Relaxed structures from a DFT study of interstitial H in Si (Fd-3m)

They can include metastable forms and reference structures, such as a clean host or a free molecule. Learned potentials proposed many of the starting structures, and made any amorphous part.

A periodic cell (HSi256, charge +1), relaxed in HSE06:
257
Lattice="-10.8781 10.8781 10.8781 10.8781 -10.8781 10.8781 10.8781 10.8781 -10.8781" pbc="T T T"
Si 9.517 9.519 -9.518
Si 10.884 8.165 -8.16
Si 8.158 10.879 -8.159
Si 9.53 6.811 -6.797
Si 6.798 9.521 -6.8
Si 10.882 5.44 -5.442
Si 5.443 5.456 -5.434
Si 8.159 8.163 -5.442
Si 5.441 16.311 -5.436
Si 9.528 4.085 -4.074
Si 6.804 6.809 -4.074
Si 12.24 6.798 -4.084
Si 4.077 9.521 -4.079
Si 9.516 9.521 -4.084
Si 6.791 12.24 -4.086
Si 4.077 14.955 -4.078
Si 4.095 4.118 -4.041
Si 5.443 2.724 -2.703
Si 10.882 2.717 -2.718
Si 16.316 2.719 -2.719
Si 8.158 5.44 -2.719
Si 13.595 5.427 -2.732
Si 2.713 5.461 -2.698
Si 5.435 8.163 -2.718
Si 10.872 8.153 -2.73
Si 2.718 10.879 -2.719
Si 8.146 10.876 -2.732
Si 5.438 13.597 -2.719
Si 2.72 16.316 -2.719
Si 4.081 1.362 -1.35
Si 14.957 1.358 -1.36
Si 20.395 1.359 -1.358
Si 1.358 4.08 -1.356
Si 12.24 4.075 -1.361
Si 9.517 6.798 -1.36
Si 14.962 6.777 -1.381
Si 1.36 9.519 -1.36
Si 6.794 9.521 -1.361
Si 12.232 9.513 -1.376
Si 4.077 12.239 -1.36
Si 9.496 12.244 -1.381
Si 1.359 14.957 -1.36
Si 4.077 17.676 -1.358
Si 1.356 20.394 -1.354
Si 9.53 1.362 -1.347
Si 6.804 4.085 -1.35
Si 4.081 6.811 -1.348
Si -0.002 0.001 0.002
Si 5.44 -0.002 0.004
Si 10.884 -0.002 0.007
Si 16.317 0 0
Si 2.717 2.721 0.004
Si 8.159 2.717 0.004
Si 13.598 2.717 0
Si -0.002 5.44 0.002
Si 5.435 5.44 0.004
Si 10.872 5.429 -0.006
Si 16.317 5.436 0
Si 13.58 8.12 -0.039
Si 2.717 8.165 0.007
Si 8.148 8.153 -0.006
Si 0.001 10.879 -0.001
Si 5.435 10.879 0
Si 10.839 10.862 -0.038
Si 2.719 13.598 0
Si 8.154 13.598 0
Si 0.001 16.318 -0.002
Si 4.078 -1.361 1.362
Si 9.517 -1.359 1.36
Si 14.956 -1.358 1.359
Si 1.358 1.36 1.362
Si 6.798 1.359 1.363
Si 12.241 1.36 1.363
Si 17.677 1.359 1.359
Si -1.361 4.079 1.36
Si 4.077 4.079 1.363
Si 9.516 4.075 1.363
Si 14.959 4.075 1.358
Si 1.36 6.798 1.36
Si 6.794 6.798 1.363
Si 12.232 6.782 1.355
Si -1.354 9.516 1.357
Si 4.078 9.522 1.363
Si 9.501 9.514 1.355
Si 1.361 12.238 1.359
Si 6.794 12.24 1.358
Si -1.357 14.958 1.359
Si 4.078 14.958 1.359
Si 1.36 17.676 1.36
Si 5.439 -2.72 2.72
Si 10.876 -2.717 2.721
Si 16.318 -2.715 2.718
Si 2.72 0.001 2.719
Si 8.158 -0.001 2.721
Si 13.598 0 2.721
Si -0.001 2.72 2.72
Si 5.435 2.716 2.72
Si 10.877 2.717 2.721
Si 16.317 2.718 2.72
Si -2.719 5.438 2.721
Si 2.718 5.439 2.721
Si 8.146 5.427 2.717
Si 13.595 5.43 2.717
Si 10.839 8.12 2.703
Si 0.001 8.158 2.721
Si 5.435 8.159 2.721
Si -2.706 10.879 2.72
Si 2.719 10.879 2.721
Si 8.148 10.876 2.717
Si 0.004 13.599 2.718
Si 5.436 13.599 2.72
Si -2.699 16.339 2.714
Si 2.72 16.317 2.719
Si 4.079 -4.08 4.078
Si 9.517 -4.078 4.078
Si 14.959 -4.07 4.082
Si 1.362 -1.356 4.079
Si 6.798 -1.36 4.079
Si 12.236 -1.358 4.079
Si -1.361 1.361 4.078
Si 4.077 1.359 4.079
Si 9.517 1.358 4.08
Si 14.956 1.36 4.078
Si -4.079 4.077 4.078
Si 1.358 4.08 4.079
Si 6.791 4.073 4.081
Si 12.236 4.075 4.081
Si -1.359 6.798 4.078
Si 4.077 6.799 4.08
Si 9.496 6.777 4.085
Si 14.956 6.785 4.078
Si -4.068 9.517 4.07
Si 1.361 9.517 4.079
Si 6.794 9.517 4.081
Si 12.174 9.455 4.105
Si -1.351 12.24 4.082
Si 4.079 12.237 4.078
Si 9.503 12.237 4.078
Si -4.042 14.996 4.096
Si 1.362 14.957 4.078
Si 5.438 -5.438 5.439
Si 10.874 -5.436 5.441
Si 2.72 -2.719 5.436
Si 8.158 -2.719 5.439
Si 13.595 -2.715 5.441
Si -0.001 0.001 5.436
Si 5.439 0 5.437
Si 10.877 0.001 5.44
Si 16.313 0 5.436
Si -2.72 2.719 5.439
Si 2.719 2.72 5.437
Si 8.158 2.719 5.438
Si 13.597 2.718 5.44
Si 0 5.439 5.439
Si 5.438 5.44 5.438
Si 10.877 5.436 5.44
Si 13.606 8.146 5.44
Si -2.718 8.155 5.441
Si 2.719 8.158 5.44
Si 8.154 8.158 5.44
Si 0.004 10.876 5.441
Si 5.436 10.878 5.44
Si 10.865 10.887 5.44
Si -2.704 13.603 5.444
Si 2.719 13.594 5.436
Si 8.152 13.6 5.442
Si -5.376 10.852 5.503
Si 9.516 -6.799 6.798
Si 6.8 -4.08 6.797
Si 12.236 -4.076 6.799
Si 4.08 -1.361 6.795
Si 9.517 -1.36 6.798
Si 1.357 1.362 6.795
Si 6.799 1.359 6.797
Si 12.236 1.359 6.799
Si -1.361 4.081 6.797
Si 4.077 4.08 6.797
Si 9.517 4.078 6.8
Si -4.081 6.797 6.798
Si 1.359 6.799 6.798
Si 6.796 6.798 6.8
Si 12.235 6.796 6.803
Si -6.809 9.517 6.811
Si -1.357 9.518 6.799
Si 4.078 9.518 6.799
Si 9.515 9.516 6.803
Si 1.362 12.237 6.799
Si 6.796 12.237 6.8
Si -4.042 12.254 6.837
Si 4.08 14.95 6.792
Si 2.717 -0.002 8.149
Si 10.874 -8.156 8.161
Si 8.157 -5.438 8.159
Si 5.439 -2.72 8.155
Si 10.876 -2.718 8.159
Si 8.159 0.001 8.157
Si -0.001 2.72 8.155
Si 5.441 2.722 8.153
Si 10.878 2.72 8.159
Si -2.72 5.439 8.159
Si 2.72 5.44 8.157
Si 8.158 5.44 8.158
Si -5.438 8.155 8.161
Si 0.001 8.157 8.159
Si 5.438 8.159 8.159
Si 10.878 8.159 8.16
Si -8.158 10.879 8.173
Si -2.698 10.872 8.18
Si 2.72 10.877 8.159
Si 8.156 10.879 8.159
Si 6.8 -6.801 9.518
Si 9.518 -4.08 9.518
Si 6.802 -1.362 9.516
Si 4.078 1.359 9.504
Si 9.519 1.359 9.518
Si -4.082 4.081 9.517
Si 1.357 4.083 9.516
Si 6.798 4.079 9.517
Si -1.361 6.799 9.518
Si 4.077 6.8 9.517
Si 9.517 6.798 9.519
Si -4.08 9.518 9.522
Si 1.36 9.519 9.518
Si 6.798 9.518 9.518
Si 8.158 -8.158 10.879
Si 8.159 -2.719 10.879
Si 5.439 0.009 10.866
Si 2.728 2.721 10.866
Si 8.16 2.722 10.874
Si -5.44 5.439 10.879
Si 0 5.441 10.879
Si 5.44 5.442 10.874
Si -8.158 8.158 10.88
Si -2.719 8.157 10.88
Si 2.72 8.161 10.877
Si 8.159 8.16 10.876
Si 6.802 -4.082 12.236
Si 4.104 -1.423 12.174
Si 1.296 1.386 12.175
Si 6.811 1.351 12.237
Si -1.363 4.083 12.236
Si 4.069 4.092 12.237
Si -4.081 6.799 12.238
Si 1.356 6.805 12.235
Si 6.798 6.802 12.237
Si 2.484 -0.234 13.363
Si 5.439 -2.732 13.607
Si -0.013 2.721 13.607
Si 5.502 2.783 13.572
Si -2.722 5.44 13.599
Si 2.72 5.453 13.599
H 3.401 0.679 14.277
Si 1.358 4.092 14.948
Si -4.082 4.08 14.956
Si 4.313 1.594 15.192
Si 2.693 2.783 16.38
Si 1.358 1.35 17.689

A periodic cell (HSi256, charge -1), relaxed in HSE06:
257
Lattice="-10.8781 10.8781 10.8781 10.8781 -10.8781 10.8781 10.8781 10.8781 -10.8781" pbc="T T T"
Si 9.517 9.519 -9.519
Si 10.877 8.159 -8.159
Si 8.157 10.879 -8.158
Si 9.518 6.802 -6.796
Si 6.797 9.52 -6.799
Si 9.519 12.235 -6.795
Si 5.436 5.441 -5.438
Si 10.879 5.44 -5.439
Si 8.157 8.161 -5.438
Si 9.518 4.08 -4.079
Si 6.797 6.8 -4.079
Si 12.24 6.798 -4.079
Si 9.519 9.516 -4.077
Si 6.797 12.238 -4.081
Si 10.878 2.72 -2.719
Si 16.315 2.723 -2.718
Si 2.725 5.429 -2.719
Si 8.158 5.441 -2.72
Si 13.6 5.438 -2.718
Si 5.435 8.16 -2.721
Si 10.88 8.157 -2.718
Si 8.157 10.877 -2.721
Si 5.439 13.6 -2.721
Si 2.721 16.318 -2.721
Si 4.081 1.358 -1.358
Si 9.519 1.36 -1.358
Si 14.956 1.361 -1.358
Si 1.357 4.081 -1.354
Si 6.8 4.08 -1.36
Si 12.239 4.079 -1.358
Si 4.078 6.798 -1.359
Si 9.52 6.797 -1.358
Si 1.385 9.523 -1.354
Si 6.797 9.518 -1.361
Si 4.079 12.24 -1.364
Si 9.518 12.235 -1.363
Si -0.001 0.002 -0.001
Si 5.44 -0.001 0.002
Si 10.878 0.001 0.003
Si 16.312 0 0.004
Si 2.719 2.72 -0.001
Si 8.159 2.722 0
Si 13.595 2.718 0.005
Si 5.439 5.44 0
Si 10.877 5.435 0.004
Si 2.725 8.158 0.01
Si 8.158 8.159 -0.002
Si 5.436 10.877 -0.001
Si 2.719 13.598 -0.002
Si 8.157 13.593 -0.005
Si 2.714 19.036 -0.005
Si 9.518 -1.359 1.364
Si 14.95 -1.356 1.367
Si 1.36 1.36 1.361
Si 6.802 1.362 1.36
Si 12.236 1.359 1.368
Si 17.675 1.361 1.36
Si -1.357 4.075 1.364
Si 4.079 4.079 1.361
Si 9.521 4.073 1.367
Si 14.96 4.083 1.356
Si 1.357 6.793 1.358
Si 6.8 6.799 1.359
Si 12.239 6.798 1.36
Si 4.084 9.516 1.366
Si 9.518 9.518 1.359
Si 1.357 12.236 1.355
Si 6.796 12.236 1.358
Si -1.363 14.963 1.366
Si 4.078 14.957 1.359
Si 1.357 17.675 1.358
Si 10.888 -2.712 2.721
Si 16.317 -2.718 2.717
Si 2.72 0.001 2.72
Si 8.165 0.011 2.721
Si 13.581 -0.009 2.735
Si -0.002 2.716 2.723
Si 5.44 2.72 2.719
Si 10.868 2.704 2.735
Si 16.312 2.718 2.721
Si 2.719 5.44 2.72
Si 8.159 5.44 2.717
Si 13.595 5.434 2.721
Si 0.001 8.158 2.716
Si 5.443 8.158 2.724
Si 10.878 8.158 2.72
Si 2.718 10.879 2.718
Si 8.159 10.878 2.719
Si 0 13.597 2.718
Si 5.44 13.598 2.719
Si -2.721 16.322 2.724
Si 2.719 16.319 2.719
Si 14.957 -4.075 4.078
Si 1.361 -1.361 4.079
Si 6.793 -1.355 4.054
Si 12.204 -1.338 4.112
Si 9.539 1.327 4.112
Si 4.083 1.358 4.082
Si 14.948 1.359 4.08
Si 1.36 4.078 4.079
Si 6.802 4.08 4.078
Si 12.236 4.071 4.08
Si 17.675 4.079 4.078
Si -1.361 6.798 4.076
Si 4.081 6.797 4.081
Si 9.519 6.798 4.079
Si 14.956 6.798 4.078
Si 1.359 9.517 4.078
Si 6.801 9.519 4.082
Si 12.234 9.52 4.083
Si -1.362 12.238 4.078
Si 4.077 12.238 4.078
Si -4.082 14.96 4.081
Si 1.359 14.956 4.078
Si 6.792 14.959 4.081
Si 4.08 17.671 4.081
Si 10.876 -5.431 5.44
Si 2.722 -2.72 5.438
Si 8.132 -2.745 5.379
Si 13.595 -2.712 5.428
Si 0.001 -0.002 5.441
Si 5.446 -0.001 5.441
Si 16.313 0.001 5.438
Si -2.721 2.72 5.438
Si 2.72 2.719 5.439
Si 8.165 2.718 5.428
Si 13.581 2.704 5.449
Si -0.001 5.44 5.438
Si 5.44 5.437 5.44
Si 10.878 5.436 5.438
Si 16.312 5.435 5.44
Si -2.722 8.157 5.437
Si 2.72 8.16 5.439
Si 8.16 8.158 5.44
Si -5.439 10.878 5.438
Si -0.003 10.876 5.438
Si 5.439 10.88 5.439
Si -2.72 13.599 5.439
Si 2.715 13.594 5.44
Si 5.438 -5.439 5.451
Si 10.781 -0.096 5.535
Si 9.516 -6.797 6.8
Si 6.81 -4.067 6.795
Si 12.263 -4.085 6.795
Si 4.08 -1.361 6.8
Si 14.952 -1.359 6.798
Si 12.204 1.327 6.777
Si 1.361 1.36 6.8
Si 6.793 1.386 6.795
Si -1.361 4.08 6.798
Si 4.072 4.085 6.801
Si 9.518 4.075 6.798
Si 14.95 4.073 6.795
Si -4.082 6.797 6.797
Si 1.356 6.802 6.799
Si 6.799 6.798 6.799
Si 12.237 6.798 6.797
Si -6.799 9.518 6.798
Si -1.363 9.516 6.798
Si 4.079 9.519 6.799
Si 9.516 9.52 6.801
Si -4.077 12.235 6.798
Si 1.356 12.235 6.798
Si 6.797 12.241 6.799
Si -6.794 14.951 6.801
Si 4.074 14.953 6.795
Si 9.325 -1.553 6.992
H 8.329 -2.548 7.988
Si 10.879 -8.155 8.159
Si 8.164 -5.428 8.153
Si 5.449 -2.714 8.153
Si 10.938 -2.745 8.184
Si 2.722 0.002 8.159
Si 13.595 0.011 8.151
Si 8.132 0.061 8.184
Si -0.001 2.721 8.158
Si 5.428 2.726 8.159
Si 10.888 2.718 8.151
Si -2.72 5.441 8.158
Si 2.714 5.444 8.159
Si 8.159 5.436 8.157
Si -5.438 8.159 8.158
Si -0.002 8.161 8.159
Si 5.44 8.159 8.158
Si 10.876 8.158 8.157
Si -8.158 10.878 8.158
Si -2.718 10.877 8.159
Si 2.719 10.879 8.159
Si 8.156 10.881 8.16
Si -5.435 13.593 8.159
Si 9.517 -9.515 9.519
Si 6.805 -6.793 9.511
Si 4.084 -4.072 9.511
Si 9.522 -4.067 9.506
Si 1.362 -1.36 9.519
Si 6.81 -1.355 9.506
Si 4.08 1.358 9.524
Si 9.522 1.386 9.524
Si -4.08 4.08 9.516
Si 1.357 4.082 9.52
Si 6.797 4.079 9.519
Si 12.239 4.08 9.514
Si -6.799 6.799 9.516
Si -1.361 6.8 9.52
Si 4.079 6.801 9.518
Si 9.517 6.798 9.517
Si -4.079 9.518 9.52
Si 1.359 9.52 9.52
Si 6.796 9.521 9.52
Si 12.234 9.519 9.515
Si 8.156 -8.155 10.879
Si 5.443 -5.434 10.873
Si 10.865 -5.439 10.879
Si 2.722 -2.721 10.879
Si 8.163 -2.714 10.868
Si 0.001 0 10.877
Si 5.438 -0.012 10.879
Si 10.876 -0.001 10.871
Si 2.719 2.72 10.877
Si 8.157 2.726 10.888
Si -5.44 5.439 10.878
Si -0.002 5.441 10.88
Si 5.439 5.44 10.878
Si 10.876 5.437 10.877
Si -2.719 8.16 10.881
Si 2.721 8.16 10.878
Si 8.158 8.159 10.876
Si 6.805 -4.072 12.233
Si 4.074 -1.356 12.242
Si 9.516 -1.361 12.236
Si 1.359 1.361 12.239
Si 6.792 1.358 12.236
Si -1.363 4.073 12.232
Si 4.078 4.08 12.239
Si -4.081 6.798 12.239
Si 1.361 6.803 12.238
Si 6.798 6.801 12.237
Si -6.806 9.516 12.233
Si 8.156 -5.44 13.595
Si 5.437 -2.721 13.595
Si 2.715 -0.001 13.601
Si 8.157 0.002 13.594
Si 0 2.721 13.598
Si 5.44 2.72 13.598
Si -2.721 5.429 13.591
Si 2.719 5.441 13.597
Si -5.45 8.158 13.591
Si -1.356 6.794 14.932
Si 6.797 -1.36 14.954
Si -1.362 1.361 14.957
Si 4.077 1.361 14.957
Si 1.357 4.084 14.96
Si 2.719 -2.72 16.316
Si -0.003 0.002 16.32
Si -2.721 2.723 16.316
Si 2.718 2.721 16.317
Si 1.359 1.361 17.678

A periodic cell (HSi256, charge +1), relaxed in DD-r2SCAN (8.5% exact exchange):
257
Lattice="-10.8755 10.8755 10.8755 10.8755 -10.8755 10.8755 10.8755 10.8755 -10.8755" pbc="T T T"
Si 9.515 9.517 -9.515
Si 10.882 8.163 -8.158
Si 8.156 10.877 -8.157
Si 9.527 6.809 -6.795
Si 6.797 9.519 -6.798
Si 10.879 5.439 -5.44
Si 5.442 5.455 -5.433
Si 8.157 8.161 -5.44
Si 5.44 16.307 -5.435
Si 9.526 4.084 -4.072
Si 6.802 6.807 -4.072
Si 12.237 6.796 -4.083
Si 4.076 9.519 -4.078
Si 9.514 9.519 -4.083
Si 6.79 12.237 -4.085
Si 4.077 14.952 -4.077
Si 4.094 4.116 -4.04
Si 5.442 2.724 -2.702
Si 10.879 2.716 -2.717
Si 16.312 2.718 -2.718
Si 8.157 5.438 -2.718
Si 13.592 5.426 -2.731
Si 2.712 5.459 -2.697
Si 5.434 8.161 -2.717
Si 10.869 8.151 -2.729
Si 2.717 10.877 -2.718
Si 8.144 10.873 -2.731
Si 5.437 13.594 -2.718
Si 2.72 16.312 -2.718
Si 4.08 1.362 -1.35
Si 14.954 1.358 -1.359
Si 20.39 1.358 -1.358
Si 1.358 4.078 -1.356
Si 12.237 4.074 -1.36
Si 9.515 6.797 -1.36
Si 14.959 6.776 -1.38
Si 1.359 9.517 -1.36
Si 6.792 9.519 -1.36
Si 12.229 9.511 -1.376
Si 4.076 12.236 -1.359
Si 9.494 12.241 -1.38
Si 1.359 14.953 -1.359
Si 4.076 17.672 -1.358
Si 1.356 20.389 -1.353
Si 9.527 1.362 -1.347
Si 6.802 4.084 -1.349
Si 4.08 6.809 -1.347
Si -0.002 0.001 0.002
Si 5.439 -0.002 0.004
Si 10.882 -0.002 0.007
Si 16.313 0 0
Si 2.716 2.72 0.004
Si 8.157 2.716 0.005
Si 13.595 2.716 0
Si -0.002 5.439 0.002
Si 5.434 5.439 0.005
Si 10.869 5.428 -0.005
Si 16.313 5.434 0
Si 13.577 8.118 -0.038
Si 2.716 8.163 0.007
Si 8.146 8.151 -0.005
Si 0.002 10.877 -0.001
Si 5.434 10.877 0
Si 10.837 10.859 -0.038
Si 2.719 13.595 0
Si 8.153 13.595 0
Si 0.001 16.314 -0.001
Si 4.078 -1.36 1.362
Si 9.515 -1.359 1.36
Si 14.953 -1.358 1.359
Si 1.358 1.359 1.362
Si 6.797 1.358 1.363
Si 12.238 1.359 1.363
Si 17.673 1.359 1.359
Si -1.36 4.078 1.36
Si 4.076 4.078 1.363
Si 9.514 4.074 1.363
Si 14.955 4.074 1.358
Si 1.359 6.797 1.36
Si 6.792 6.796 1.363
Si 12.229 6.78 1.355
Si -1.354 9.514 1.357
Si 4.077 9.519 1.363
Si 9.499 9.511 1.355
Si 1.361 12.235 1.359
Si 6.792 12.237 1.358
Si -1.357 14.954 1.359
Si 4.077 14.954 1.359
Si 1.359 17.672 1.36
Si 5.438 -2.719 2.72
Si 10.874 -2.717 2.72
Si 16.314 -2.715 2.717
Si 2.719 0.001 2.719
Si 8.156 -0.001 2.72
Si 13.595 0 2.72
Si -0.001 2.72 2.72
Si 5.434 2.716 2.719
Si 10.875 2.716 2.72
Si 16.314 2.717 2.719
Si -2.719 5.436 2.72
Si 2.717 5.438 2.72
Si 8.144 5.426 2.717
Si 13.592 5.429 2.717
Si 10.837 8.119 2.702
Si 0.002 8.156 2.72
Si 5.434 8.157 2.72
Si -2.706 10.876 2.72
Si 2.718 10.876 2.72
Si 8.147 10.873 2.717
Si 0.004 13.596 2.717
Si 5.435 13.595 2.719
Si -2.698 16.334 2.713
Si 2.72 16.313 2.718
Si 4.079 -4.079 4.077
Si 9.515 -4.077 4.077
Si 14.955 -4.069 4.081
Si 1.362 -1.356 4.078
Si 6.797 -1.36 4.078
Si 12.233 -1.358 4.078
Si -1.36 1.36 4.077
Si 4.077 1.358 4.079
Si 9.515 1.358 4.079
Si 14.952 1.36 4.078
Si -4.078 4.076 4.077
Si 1.358 4.079 4.078
Si 6.79 4.072 4.08
Si 12.233 4.074 4.08
Si -1.359 6.796 4.077
Si 4.076 6.797 4.079
Si 9.494 6.776 4.084
Si 14.952 6.783 4.078
Si -4.067 9.515 4.069
Si 1.361 9.515 4.078
Si 6.792 9.515 4.08
Si 12.172 9.454 4.103
Si -1.351 12.237 4.081
Si 4.078 12.234 4.077
Si 9.502 12.234 4.078
Si -4.041 14.992 4.095
Si 1.362 14.954 4.077
Si 5.437 -5.437 5.437
Si 10.871 -5.435 5.44
Si 2.72 -2.719 5.435
Si 8.156 -2.718 5.438
Si 13.592 -2.715 5.439
Si -0.001 0.001 5.435
Si 5.438 0 5.436
Si 10.874 0 5.439
Si 16.309 0 5.435
Si -2.719 2.718 5.437
Si 2.718 2.72 5.436
Si 8.157 2.718 5.437
Si 13.594 2.717 5.439
Si 0 5.438 5.438
Si 5.437 5.438 5.437
Si 10.875 5.434 5.439
Si 13.603 8.145 5.439
Si -2.717 8.153 5.44
Si 2.719 8.156 5.439
Si 8.153 8.156 5.439
Si 0.004 10.874 5.439
Si 5.435 10.876 5.439
Si 10.863 10.885 5.439
Si -2.703 13.599 5.443
Si 2.719 13.591 5.435
Si 8.15 13.597 5.441
Si -5.376 10.851 5.5
Si 9.514 -6.798 6.797
Si 6.798 -4.079 6.796
Si 12.234 -4.075 6.798
Si 4.08 -1.361 6.793
Si 9.515 -1.36 6.797
Si 1.357 1.361 6.793
Si 6.798 1.358 6.795
Si 12.233 1.359 6.798
Si -1.361 4.08 6.796
Si 4.077 4.079 6.795
Si 9.515 4.077 6.799
Si -4.079 6.796 6.797
Si 1.359 6.797 6.797
Si 6.795 6.796 6.799
Si 12.232 6.795 6.801
Si -6.807 9.515 6.809
Si -1.357 9.515 6.798
Si 4.077 9.515 6.798
Si 9.513 9.514 6.801
Si 1.362 12.234 6.797
Si 6.794 12.234 6.798
Si -4.041 12.252 6.836
Si 4.08 14.947 6.791
Si 2.716 -0.002 8.148
Si 10.871 -8.155 8.159
Si 8.156 -5.437 8.157
Si 5.438 -2.719 8.153
Si 10.873 -2.717 8.158
Si 8.157 0.001 8.155
Si -0.001 2.72 8.153
Si 5.44 2.721 8.151
Si 10.875 2.719 8.157
Si -2.719 5.437 8.157
Si 2.72 5.438 8.155
Si 8.157 5.438 8.156
Si -5.436 8.153 8.159
Si 0.001 8.155 8.158
Si 5.437 8.157 8.157
Si 10.875 8.157 8.158
Si -8.156 10.876 8.171
Si -2.698 10.87 8.178
Si 2.72 10.875 8.157
Si 8.155 10.877 8.158
Si 6.798 -6.799 9.515
Si 9.516 -4.079 9.516
Si 6.8 -1.361 9.514
Si 4.077 1.359 9.502
Si 9.517 1.358 9.516
Si -4.081 4.08 9.515
Si 1.357 4.082 9.514
Si 6.796 4.078 9.515
Si -1.361 6.798 9.516
Si 4.076 6.799 9.516
Si 9.515 6.797 9.517
Si -4.079 9.515 9.52
Si 1.359 9.517 9.516
Si 6.796 9.516 9.516
Si 8.156 -8.157 10.876
Si 8.158 -2.718 10.876
Si 5.438 0.009 10.864
Si 2.728 2.72 10.864
Si 8.158 2.721 10.872
Si -5.438 5.438 10.876
Si 0 5.439 10.876
Si 5.439 5.44 10.872
Si -8.156 8.156 10.878
Si -2.719 8.155 10.878
Si 2.719 8.159 10.875
Si 8.157 8.158 10.874
Si 6.8 -4.081 12.233
Si 4.102 -1.422 12.173
Si 1.297 1.384 12.173
Si 6.809 1.35 12.234
Si -1.362 4.082 12.233
Si 4.069 4.09 12.234
Si -4.079 6.797 12.235
Si 1.356 6.803 12.233
Si 6.797 6.801 12.234
Si 2.485 -0.233 13.362
Si 5.438 -2.731 13.604
Si -0.013 2.72 13.604
Si 5.499 2.781 13.57
Si -2.721 5.439 13.596
Si 2.719 5.452 13.595
H 3.397 0.68 14.275
Si 1.358 4.09 14.945
Si -4.081 4.079 14.953
Si 4.311 1.592 15.187
Si 2.694 2.781 16.375
Si 1.358 1.35 17.685
